Relaxed point defects in YPd3 (Pm-3m)

Each is one defect in a periodic cell, named by the atoms that it adds and removes. Nearby atoms may have rearranged, and its site needn't be the most stable one. Unless it was free, the lattice is the bulk crystal's, which may come from another functional.

One interstitial B atom (BPd12Y4), relaxed in r2SCAN with the lattice free:
17
Lattice="-4.1242 -4.1242 -4.1242 -4.1242 -4.1242 4.1242 -4.1242 4.1242 4.1242" pbc="T T T"
Pd -6.184 -4.126 -2.055
Pd -4.188 -2.064 -2.055
Y -8.246 -4.126 0.008
Pd -6.184 -2.064 0.008
Y -8.246 -0.002 0.008
Y -4.122 -0.002 0.008
Pd -10.308 -4.126 2.07
Pd -6.184 -4.059 2.07
Pd -8.246 -2.064 2.07
Pd -4.122 -2.064 2.07
Pd -6.184 -0.068 2.07
B -6.184 2.06 2.07
Pd -4.055 2.06 2.07
Pd -10.308 -2.064 4.065
Pd -6.184 -2.064 4.132
Y -8.246 -0.002 4.132
Pd -6.184 2.06 4.198
